Relaxed structures from a DFT study of Sn on C's site in SiC (P63mc); 4H polytype, hexagonal (h) C site

They can include metastable forms, forms that only their symmetry keeps from distorting, and reference structures, such as a clean host or a free molecule. Many lattices were held, and may come from another functional.

A supercell with the defect (35 C, 36 Si and 1 Sn atoms, charge +1, net moment 1 μB), relaxed in r2SCAN:
72
Lattice="9.228 0 0 4.614 7.9917 0 0 0 10.0714" pbc="T T T"
Si 4.615 2.664 0.011
Si 3.078 5.324 0.011
Si 6.15 5.324 0.011
Si 9.228 5.326 0.001
Si 7.691 7.989 0.001
Si 10.766 7.989 0.001
C 1.591 2.692 1.781
C 7.637 2.692 1.781
C 4.615 7.928 1.781
C 4.614 2.663 1.888
C 3.078 5.325 1.888
C 6.151 5.324 1.888
C 9.228 5.323 1.894
C 7.688 7.99 1.894
C 10.768 7.991 1.894
Si 9.228 1.774 2.076
Si 3.077 1.78 2.496
Si 6.151 1.781 2.496
Si 4.614 4.437 2.51
Si 7.684 4.435 2.496
Si 10.773 4.435 2.496
Si 6.147 7.097 2.496
Si 9.228 7.101 2.52
Si 12.31 7.097 2.496
C 3.126 1.768 4.401
C 6.103 1.769 4.401
Sn 9.228 1.773 4.36
C 4.614 4.437 4.409
C 7.67 4.483 4.401
C 10.787 4.483 4.401
C 6.181 7.061 4.401
C 9.228 7.101 4.41
C 12.275 7.061 4.401
Si 4.614 2.664 5.036
Si 3.078 5.324 5.036
Si 6.15 5.324 5.036
Si 9.229 5.334 5.039
Si 7.698 7.985 5.039
Si 10.759 7.985 5.039
Si 1.851 2.842 5.203
Si 7.378 2.842 5.203
Si 4.614 7.628 5.203
C 4.614 2.663 6.922
C 3.077 5.325 6.922
C 6.152 5.325 6.922
C 9.228 5.329 6.918
C 7.693 7.988 6.918
C 10.763 7.988 6.918
C 1.583 2.687 7.018
C 7.646 2.687 7.018
C 4.614 7.938 7.018
Si 1.555 0.876 7.564
Si 4.614 0.886 7.559
Si 7.673 0.876 7.564
Si 3.114 3.571 7.602
Si 6.115 3.572 7.602
Si 9.228 3.569 7.564
Si 4.614 6.17 7.602
Si 7.69 6.213 7.559
Si 10.767 6.213 7.559
C 1.544 0.882 9.437
C 7.684 0.882 9.437
C 3.111 3.569 9.449
C 6.118 3.569 9.449
C 9.228 3.556 9.437
C 4.614 6.174 9.449
C 4.614 0.888 9.451
C 7.688 6.212 9.451
C 10.769 6.212 9.451
Si 1.573 2.682 10.001
Si 7.655 2.682 10.001
Si 4.614 7.949 10.001

A supercell with the defect (127 C, 128 Si and 1 Sn atoms, charge +1, net moment 1 μB), relaxed in r2SCAN:
256
Lattice="12.304 0 0 6.152 10.6556 0 0 0 20.1428" pbc="T T T"
C 1.59 2.695 1.774
C 10.713 2.7 1.772
C 6.156 10.59 1.771
C 3.072 0.001 1.887
C 6.154 0.001 1.885
C 9.236 0.004 1.888
C 4.617 2.668 1.874
C 7.685 2.669 1.873
C 3.081 5.329 1.873
C 6.15 5.326 1.876
C 9.219 5.33 1.87
C 12.304 5.325 1.888
C 4.617 7.983 1.872
C 7.687 7.982 1.87
C 10.765 7.992 1.885
C 13.844 7.993 1.885
Si 12.302 1.774 2.08
Si 3.081 1.785 2.486
Si 6.153 1.779 2.503
Si 9.224 1.79 2.49
Si 4.617 4.442 2.505
Si 7.687 4.443 2.506
Si 10.752 4.448 2.494
Si 13.852 4.442 2.488
Si 6.153 7.099 2.506
Si 9.226 7.103 2.507
Si 12.306 7.108 2.514
Si 15.383 7.104 2.504
Si 7.689 9.751 2.495
Si 10.769 9.769 2.514
Si 13.847 9.771 2.514
Si 16.927 9.755 2.492
C 3.13 1.776 4.404
C 6.155 1.773 4.404
C 9.175 1.79 4.406
Sn 12.287 1.762 4.375
C 4.618 4.443 4.41
C 7.685 4.448 4.41
C 10.717 4.54 4.404
C 13.872 4.5 4.405
C 6.156 7.094 4.41
C 9.236 7.109 4.405
C 12.311 7.116 4.41
C 15.378 7.108 4.404
C 7.748 9.674 4.405
C 16.897 9.703 4.406
C 10.776 9.771 4.41
C 13.852 9.775 4.411
Si 9.235 0.001 5.042
Si 4.661 2.674 5.045
Si 7.652 2.678 5.044
Si 6.152 5.328 5.042
Si 3.107 5.369 5.044
Si 9.197 5.378 5.041
Si 12.297 5.352 5.042
Si 4.604 7.95 5.042
Si 7.716 7.94 5.041
Si 10.769 7.995 5.035
Si 13.845 8 5.037
Si 9.238 10.638 5.042
Si 12.311 10.653 5.037
Si 1.872 2.868 5.213
Si 10.465 2.895 5.201
Si 6.191 10.28 5.197
C 6.155 0.002 6.923
C 9.233 0.003 6.925
C 4.617 2.667 6.934
C 7.684 2.669 6.935
C 3.08 5.329 6.934
C 6.15 5.326 6.933
C 9.219 5.333 6.936
C 12.303 5.332 6.927
C 4.616 7.982 6.935
C 7.69 7.98 6.936
C 10.766 7.993 6.923
C 13.845 7.994 6.923
C 9.229 10.654 6.926
C 1.575 2.687 7.02
C 10.718 2.7 7.029
C 6.158 10.593 7.03
Si 1.55 0.871 7.588
Si 4.618 0.885 7.564
Si 7.689 0.889 7.563
Si 10.758 0.881 7.581
Si 3.112 3.573 7.628
Si 6.151 3.553 7.574
Si 9.189 3.575 7.629
Si 12.297 3.573 7.59
Si 4.615 6.214 7.574
Si 7.685 6.213 7.575
Si 10.76 6.22 7.565
Si 13.843 6.221 7.564
Si 6.152 8.833 7.629
Si 9.227 8.872 7.564
Si 12.304 8.88 7.557
Si 15.381 8.877 7.563
C 12.302 8.878 9.448
C 1.538 0.885 9.467
C 4.612 0.887 9.453
C 7.689 0.888 9.453
C 10.764 0.886 9.465
C 6.148 3.55 9.461
C 3.088 3.558 9.492
C 9.207 3.561 9.495
C 12.302 3.553 9.468
C 4.611 6.212 9.461
C 7.686 6.212 9.462
C 10.762 6.213 9.454
C 13.841 6.214 9.453
C 6.15 8.855 9.496
C 9.224 8.876 9.454
C 15.38 8.877 9.453
Si 1.539 2.664 10.091
Si 4.62 2.66 10.095
Si 7.68 2.661 10.096
Si 10.76 2.665 10.089
Si 6.15 5.326 10.087
Si 9.223 5.334 10.097
Si 12.302 5.332 10.085
Si 15.38 5.335 10.095
Si 7.693 7.983 10.097
Si 10.766 7.991 10.077
Si 13.84 7.992 10.077
Si 16.912 7.983 10.096
Si 6.151 10.648 10.089
Si 9.23 10.652 10.084
Si 12.304 10.653 10.077
Si 15.377 10.653 10.082
C 1.538 2.664 11.968
C 4.616 2.661 11.971
C 7.685 2.661 11.972
C 10.765 2.664 11.967
C 6.151 5.327 11.966
C 9.228 5.332 11.973
C 12.303 5.33 11.964
C 15.378 5.331 11.971
C 7.694 7.989 11.973
C 10.767 7.992 11.96
C 13.841 7.992 11.959
C 16.913 7.989 11.972
C 6.152 10.654 11.967
C 9.229 10.654 11.964
C 12.304 10.654 11.959
C 15.378 10.654 11.963
Si 3.077 1.775 12.595
Si 6.152 1.772 12.598
Si 9.227 1.775 12.594
Si 12.304 1.776 12.594
Si 4.614 4.44 12.596
Si 7.69 4.44 12.597
Si 10.767 4.442 12.595
Si 13.841 4.442 12.595
Si 6.152 7.103 12.597
Si 9.233 7.106 12.599
Si 12.305 7.107 12.592
Si 15.376 7.106 12.598
Si 7.692 9.767 12.595
Si 10.769 9.767 12.592
Si 13.841 9.767 12.592
Si 16.917 9.767 12.594
C 3.078 1.776 14.481
C 6.153 1.773 14.482
C 9.229 1.776 14.481
C 12.306 1.777 14.48
C 4.615 4.441 14.483
C 7.692 4.441 14.484
C 10.769 4.443 14.481
C 13.843 4.442 14.481
C 6.154 7.105 14.484
C 9.234 7.107 14.483
C 12.306 7.108 14.482
C 15.378 7.107 14.482
C 7.693 9.769 14.481
C 10.77 9.768 14.482
C 13.842 9.768 14.481
C 16.918 9.769 14.481
Si 0.001 0 15.097
Si 3.079 -0.001 15.1
Si 9.226 -0.001 15.1
Si 1.539 2.665 15.097
Si 4.617 2.662 15.099
Si 7.688 2.662 15.099
Si 10.766 2.665 15.097
Si 6.153 5.328 15.103
Si 9.23 5.332 15.099
Si 12.305 5.332 15.1
Si 15.379 5.331 15.099
Si 7.694 7.992 15.099
Si 10.768 7.993 15.106
Si 13.841 7.993 15.106
Si 16.915 7.991 15.099
Si 12.305 10.654 15.106
C 1.541 2.666 16.98
C 4.618 2.661 16.981
C 7.685 2.661 16.98
C 10.763 2.666 16.98
C 6.152 5.327 16.987
C 9.228 5.333 16.98
C 12.304 5.333 16.984
C 15.379 5.333 16.981
C 7.695 7.989 16.98
C 10.767 7.993 16.993
C 13.841 7.993 16.993
C 16.913 7.989 16.98
C 6.152 10.652 16.98
C 9.232 10.653 16.984
C 12.304 10.654 16.993
C 15.377 10.653 16.984
Si 1.541 0.884 17.597
Si 4.614 0.887 17.616
Si 7.689 0.887 17.616
Si 10.762 0.885 17.598
Si 3.086 3.557 17.592
Si 6.151 3.551 17.611
Si 9.216 3.558 17.592
Si 12.303 3.556 17.597
Si 4.613 6.215 17.611
Si 7.689 6.215 17.611
Si 10.765 6.216 17.616
Si 13.841 6.216 17.616
Si 6.151 8.865 17.592
Si 9.228 8.878 17.616
Si 12.303 8.879 17.622
Si 15.379 8.879 17.616
C 1.54 0.883 19.486
C 4.612 0.886 19.513
C 7.689 0.887 19.513
C 10.762 0.885 19.487
C 3.098 3.564 19.471
C 6.149 3.551 19.505
C 9.2 3.565 19.47
C 12.302 3.555 19.486
C 4.613 6.212 19.505
C 7.686 6.212 19.504
C 10.763 6.214 19.513
C 13.84 6.214 19.513
C 6.15 8.848 19.469
C 9.225 8.877 19.513
C 12.302 8.878 19.517
C 15.379 8.878 19.513
Si 3.074 -0.001 20.128
Si 6.152 -0.001 20.135
Si 9.23 0.001 20.129
Si 1.569 2.682 20.052
Si 4.617 2.666 20.121
Si 7.684 2.667 20.121
Si 10.73 2.685 20.054
Si 3.08 5.329 20.121
Si 6.15 5.326 20.126
Si 9.22 5.329 20.121
Si 12.303 5.326 20.128
Si 4.615 7.984 20.121
Si 7.687 7.983 20.121
Si 10.765 7.991 20.136
Si 13.842 7.992 20.135
Si 6.152 10.613 20.054

A supercell with the defect (35 C, 36 Si and 1 Sn atoms, charge +1, net moment 1 μB), relaxed in HSE06 with r2SCAN's correction to the forces for the k-mesh:
72
Lattice="9.2062 0 0 4.6031 7.9728 0 0 0 10.0483" pbc="T T T"
Si 4.601 2.658 0.009
Si 3.068 5.313 0.009
Si 6.134 5.313 0.01
C 1.591 2.69 1.77
C 7.62 2.689 1.773
C 4.605 7.911 1.773
C 3.068 0.001 1.886
C 6.14 0.001 1.886
C 4.605 2.659 1.882
C 3.071 5.315 1.882
C 6.138 5.315 1.882
C 9.207 5.313 1.886
Si 9.213 1.776 2.058
Si 3.073 1.781 2.486
Si 6.142 1.781 2.487
Si 4.607 4.432 2.501
Si 7.67 4.428 2.488
Si 10.751 4.428 2.486
Si 6.135 7.086 2.488
Si 9.21 7.089 2.511
Si 12.285 7.086 2.487
Sn 9.21 1.776 4.341
C 3.122 1.773 4.386
C 6.097 1.773 4.387
C 4.61 4.436 4.395
C 7.659 4.479 4.387
C 10.766 4.478 4.386
C 6.172 7.054 4.387
C 9.213 7.093 4.396
C 12.253 7.055 4.387
Si 3.079 -0.001 5.024
Si 6.134 0 5.024
Si 4.607 2.663 5.019
Si 3.074 5.318 5.019
Si 6.139 5.318 5.02
Si 9.209 5.327 5.024
Si 1.855 2.844 5.19
Si 7.361 2.843 5.192
Si 4.607 7.614 5.192
C 4.604 2.659 6.9
C 3.071 5.315 6.9
C 6.138 5.315 6.901
C 9.208 5.319 6.899
C 7.676 7.972 6.899
C 10.739 7.972 6.899
C 1.579 2.683 6.999
C 7.628 2.684 7.003
C 4.604 7.921 7.003
Si 1.55 0.874 7.543
Si 4.602 0.884 7.538
Si 7.654 0.874 7.544
Si 9.205 3.561 7.543
Si 7.67 6.199 7.538
Si 10.74 6.199 7.538
Si 3.106 3.564 7.581
Si 6.097 3.564 7.582
Si 4.602 6.154 7.582
C 1.535 0.878 9.413
C 4.598 0.884 9.426
C 7.661 0.878 9.413
C 9.201 3.546 9.413
C 3.099 3.56 9.423
C 6.097 3.56 9.425
C 4.598 6.155 9.425
C 7.664 6.195 9.426
C 10.738 6.195 9.426
Si 1.569 2.677 9.971
Si 7.634 2.677 9.972
Si 9.204 5.314 10.046
Si 4.601 7.93 9.972
Si 7.67 7.971 10.046
Si 10.738 7.971 10.046

A supercell with the defect (35 C, 36 Si and 1 Sn atoms, charge +1, net moment 1 μB), relaxed in PBEsol with r2SCAN's correction to the forces for the k-mesh:
72
Lattice="9.2371 0 0 4.6185 7.9995 0 0 0 10.0796" pbc="T T T"
Si 4.616 2.667 0.01
Si 3.078 5.33 0.01
Si 6.154 5.331 0.011
C 1.595 2.698 1.781
C 7.643 2.698 1.78
C 4.62 7.935 1.779
C 3.078 0.001 1.892
C 6.16 0.001 1.892
C 4.619 2.667 1.888
C 3.081 5.332 1.888
C 6.159 5.332 1.889
C 9.238 5.33 1.892
Si 9.24 1.779 2.059
Si 3.083 1.786 2.496
Si 6.161 1.786 2.496
Si 4.622 4.446 2.508
Si 7.696 4.442 2.496
Si 10.786 4.443 2.496
Si 6.156 7.111 2.495
Si 9.24 7.112 2.518
Si 12.325 7.11 2.495
C 3.138 1.777 4.398
C 6.114 1.776 4.398
Sn 9.243 1.785 4.357
C 4.627 4.452 4.408
C 7.689 4.492 4.399
C 10.803 4.497 4.399
C 6.193 7.084 4.399
C 9.243 7.116 4.41
C 12.291 7.08 4.397
Si 3.09 0.002 5.039
Si 6.153 0 5.039
Si 4.622 2.674 5.036
Si 3.086 5.336 5.036
Si 6.162 5.337 5.035
Si 9.243 5.344 5.04
Si 1.862 2.852 5.205
Si 7.377 2.851 5.209
Si 4.618 7.631 5.21
C 4.621 2.667 6.921
C 3.081 5.335 6.921
C 6.161 5.334 6.921
C 9.239 5.336 6.921
C 7.702 7.998 6.92
C 10.775 7.999 6.92
C 1.586 2.692 7.025
C 7.657 2.691 7.025
C 4.62 7.952 7.025
Si 1.556 0.879 7.567
Si 4.618 0.888 7.562
Si 7.68 0.878 7.568
Si 3.119 3.577 7.604
Si 6.118 3.578 7.604
Si 9.238 3.572 7.567
Si 4.618 6.174 7.604
Si 7.697 6.22 7.562
Si 10.776 6.22 7.562
C 1.54 0.881 9.444
C 7.686 0.88 9.444
C 9.231 3.557 9.444
C 4.613 0.887 9.455
C 3.11 3.572 9.454
C 6.116 3.572 9.454
C 4.613 6.175 9.454
C 7.69 6.216 9.456
C 10.774 6.216 9.455
Si 1.573 2.686 10.003
Si 7.659 2.685 10.003
Si 4.616 7.956 10.003
Si 9.235 5.332 10.078
Si 7.696 7.997 10.078
Si 10.773 7.997 10.078
